Relaxed structures from a DFT study of these cases:
- W in place of one Rh atom in the top plane of the stepped Rh(211) surface
- W in place of one Rh atom 0.7 Å below the stepped Rh(211) surface
- W in place of one Rh atom 2.2 Å below the stepped Rh(211) surface
- W in place of one Rh atom 4.5 Å below the stepped Rh(211) surface

They can include metastable forms, forms that only their symmetry keeps from distorting, and reference structures, such as a clean host or a free molecule. Many lattices were held, and may come from another functional. Learned potentials proposed many of the starting structures, and made any amorphous part.

A slab (55 Rh and 1 W atoms), relaxed in rev-vdW-DF2 with the first 16 atoms held:
56
Lattice="8.5123 0 0 -1.7025 8.3403 0 0 0 23.6" pbc="T T F"
Rh 4.256 1.738 5.5
Rh 5.959 3.823 5.5
Rh -0.851 5.908 5.5
Rh 0.851 7.993 5.5
Rh 6.81 1.39 6.277
Rh 0 3.475 6.277
Rh 1.702 5.56 6.277
Rh 3.405 7.645 6.277
Rh 0.851 1.042 7.054
Rh 2.554 3.128 7.054
Rh 4.256 5.213 7.054
Rh 5.959 7.298 7.054
Rh 3.405 0.695 7.831
Rh 5.107 2.78 7.831
Rh 6.81 4.865 7.831
Rh 0 6.95 7.831
Rh 5.976 0.335 8.576
Rh 7.677 2.418 8.576
Rh 0.871 4.506 8.574
Rh 2.569 6.586 8.574
Rh 1.713 2.075 9.376
Rh 3.416 4.161 9.385
Rh 5.119 6.247 9.376
Rh -1.693 8.333 9.378
Rh 4.264 1.728 10.143
Rh 5.969 3.817 10.143
Rh -0.845 5.905 10.141
Rh 0.855 7.987 10.141
Rh 6.812 1.388 10.89
Rh 0.011 3.484 10.881
Rh 1.709 5.555 10.903
Rh 3.398 7.633 10.881
Rh 0.846 1.037 11.699
Rh 2.545 3.122 11.706
Rh 4.26 5.222 11.706
Rh 5.963 7.304 11.699
Rh 5.099 2.787 12.444
Rh 3.391 0.696 12.451
Rh 6.806 4.879 12.451
Rh 0 6.95 12.456
Rh 5.97 0.344 13.229
Rh 7.667 2.422 13.229
Rh 0.861 4.507 13.219
Rh 2.566 6.595 13.219
Rh 1.693 2.078 14.054
Rh 3.415 4.162 14.062
Rh 5.112 6.266 14.054
Rh 8.496 0.013 14.185
Rh -0.852 5.886 14.746
Rh 0.873 7.998 14.746
Rh 4.282 1.757 14.754
Rh 5.945 3.793 14.754
W 6.8 1.397 15.372
Rh -0.059 3.447 15.495
Rh 1.675 5.583 15.461
Rh 3.421 7.709 15.495

A slab (55 Rh and 1 W atoms), relaxed in rev-vdW-DF2 with the first 16 atoms held:
56
Lattice="8.5123 0 0 -1.7025 8.3403 0 0 0 23.6" pbc="T T F"
Rh 4.256 1.738 5.5
Rh 5.959 3.823 5.5
Rh -0.851 5.908 5.5
Rh 0.851 7.993 5.5
Rh 6.81 1.39 6.277
Rh 0 3.475 6.277
Rh 1.702 5.56 6.277
Rh 3.405 7.645 6.277
Rh 0.851 1.042 7.054
Rh 2.554 3.128 7.054
Rh 4.256 5.213 7.054
Rh 5.959 7.298 7.054
Rh 3.405 0.695 7.831
Rh 5.107 2.78 7.831
Rh 6.81 4.865 7.831
Rh 0 6.95 7.831
Rh 5.974 0.335 8.581
Rh 7.679 2.415 8.583
Rh 0.871 4.502 8.586
Rh 2.574 6.588 8.583
Rh 1.715 2.075 9.382
Rh 3.417 4.16 9.382
Rh 5.115 6.249 9.378
Rh -1.695 8.334 9.378
Rh 4.262 1.733 10.144
Rh 5.975 3.828 10.117
Rh -0.84 5.898 10.134
Rh 0.849 7.976 10.117
Rh 6.811 1.387 10.909
Rh -0.002 3.471 10.914
Rh 1.706 5.564 10.914
Rh 3.409 7.645 10.909
Rh 0.848 1.044 11.702
Rh 2.549 3.132 11.707
Rh 4.254 5.216 11.702
Rh 5.977 7.283 11.69
Rh 6.798 4.868 12.443
Rh -0.005 6.961 12.443
Rh 3.401 0.71 12.484
Rh 5.092 2.781 12.483
Rh 5.97 0.338 13.227
Rh 7.659 2.426 13.234
Rh 0.862 4.509 13.233
Rh 2.56 6.606 13.234
Rh 5.125 6.242 14.046
Rh -1.686 8.326 14.046
Rh 1.723 2.092 14.089
Rh 3.402 4.148 14.089
W 4.303 1.7 14.673
Rh -0.852 5.908 14.741
Rh 5.947 3.817 14.765
Rh 0.854 8.005 14.765
Rh 6.741 1.438 15.488
Rh -0.043 3.518 15.47
Rh 1.652 5.594 15.47
Rh 3.344 7.703 15.488

A slab (55 Rh and 1 W atoms), relaxed in rev-vdW-DF2 with the first 16 atoms held:
56
Lattice="8.5123 0 0 -1.7025 8.3403 0 0 0 23.6" pbc="T T F"
Rh 4.256 1.738 5.5
Rh 5.959 3.823 5.5
Rh -0.851 5.908 5.5
Rh 0.851 7.993 5.5
Rh 6.81 1.39 6.277
Rh 0 3.475 6.277
Rh 1.702 5.56 6.277
Rh 3.405 7.645 6.277
Rh 0.851 1.042 7.054
Rh 2.554 3.128 7.054
Rh 4.256 5.213 7.054
Rh 5.959 7.298 7.054
Rh 3.405 0.695 7.831
Rh 5.107 2.78 7.831
Rh 6.81 4.865 7.831
Rh 0 6.95 7.831
Rh 5.978 0.332 8.584
Rh 7.683 2.42 8.562
Rh 0.872 4.501 8.587
Rh 2.571 6.584 8.562
Rh 1.713 2.072 9.381
Rh 3.42 4.163 9.381
Rh 5.121 6.249 9.379
Rh -1.693 8.328 9.379
Rh 4.269 1.728 10.14
Rh 5.968 3.816 10.145
Rh -0.829 5.889 10.133
Rh 0.86 7.985 10.145
Rh 6.806 1.383 10.913
Rh 0.004 3.468 10.911
Rh 1.71 5.558 10.911
Rh 3.411 7.651 10.913
Rh 0.834 1.042 11.691
Rh 2.553 3.128 11.7
Rh 4.253 5.229 11.691
Rh 5.942 7.311 11.72
Rh 6.801 4.869 12.448
Rh -0.005 6.959 12.448
Rh 3.419 0.698 12.463
Rh 5.108 2.766 12.463
Rh 7.661 2.396 13.224
Rh 0.862 4.509 13.22
Rh 2.59 6.61 13.224
W 5.95 0.355 13.304
Rh 1.705 2.065 14.048
Rh 3.426 4.172 14.048
Rh 5.125 6.245 14.045
Rh -1.689 8.325 14.045
Rh -0.847 5.905 14.721
Rh 4.25 1.742 14.77
Rh 5.97 3.793 14.758
Rh 0.883 7.988 14.758
Rh -0.016 3.513 15.448
Rh 1.662 5.569 15.448
Rh 6.776 1.411 15.483
Rh 3.377 7.674 15.483

A slab (55 Rh and 1 W atoms), relaxed in rev-vdW-DF2 with the first 16 atoms held:
56
Lattice="8.5123 0 0 -1.7025 8.3403 0 0 0 23.6" pbc="T T F"
Rh 4.256 1.738 5.5
Rh 5.959 3.823 5.5
Rh -0.851 5.908 5.5
Rh 0.851 7.993 5.5
Rh 6.81 1.39 6.277
Rh 0 3.475 6.277
Rh 1.702 5.56 6.277
Rh 3.405 7.645 6.277
Rh 0.851 1.042 7.054
Rh 2.554 3.128 7.054
Rh 4.256 5.213 7.054
Rh 5.959 7.298 7.054
Rh 3.405 0.695 7.831
Rh 5.107 2.78 7.831
Rh 6.81 4.865 7.831
Rh 0 6.95 7.831
Rh 5.981 0.346 8.605
Rh 7.667 2.411 8.605
Rh 0.866 4.503 8.578
Rh 2.571 6.592 8.578
Rh -0.001 0 9.391
Rh 1.697 2.081 9.375
Rh 3.411 4.165 9.389
Rh 5.11 6.262 9.375
Rh -0.846 5.901 10.146
Rh 0.859 7.989 10.146
Rh 4.272 1.73 10.153
Rh 5.969 3.809 10.153
W 6.807 1.393 10.913
Rh -0.002 3.466 10.914
Rh 1.704 5.559 10.913
Rh 3.414 7.649 10.914
Rh 0.837 1.043 11.7
Rh 2.554 3.129 11.711
Rh 4.255 5.212 11.711
Rh 5.955 7.311 11.7
Rh 3.413 0.7 12.466
Rh 5.111 2.777 12.453
Rh 6.807 4.856 12.466
Rh -0.008 6.957 12.451
Rh 5.985 0.348 13.224
Rh 7.666 2.406 13.224
Rh 0.864 4.503 13.233
Rh 2.57 6.593 13.233
Rh 1.714 2.08 14.071
Rh 3.405 4.17 14.104
Rh 5.115 6.245 14.071
Rh -1.697 8.336 14.078
Rh -0.856 5.909 14.737
Rh 0.849 7.997 14.738
Rh 4.26 1.736 14.753
Rh 5.961 3.819 14.753
Rh 6.776 1.418 15.473
Rh -0.019 3.527 15.488
Rh 1.657 5.598 15.468
Rh 3.35 7.653 15.488
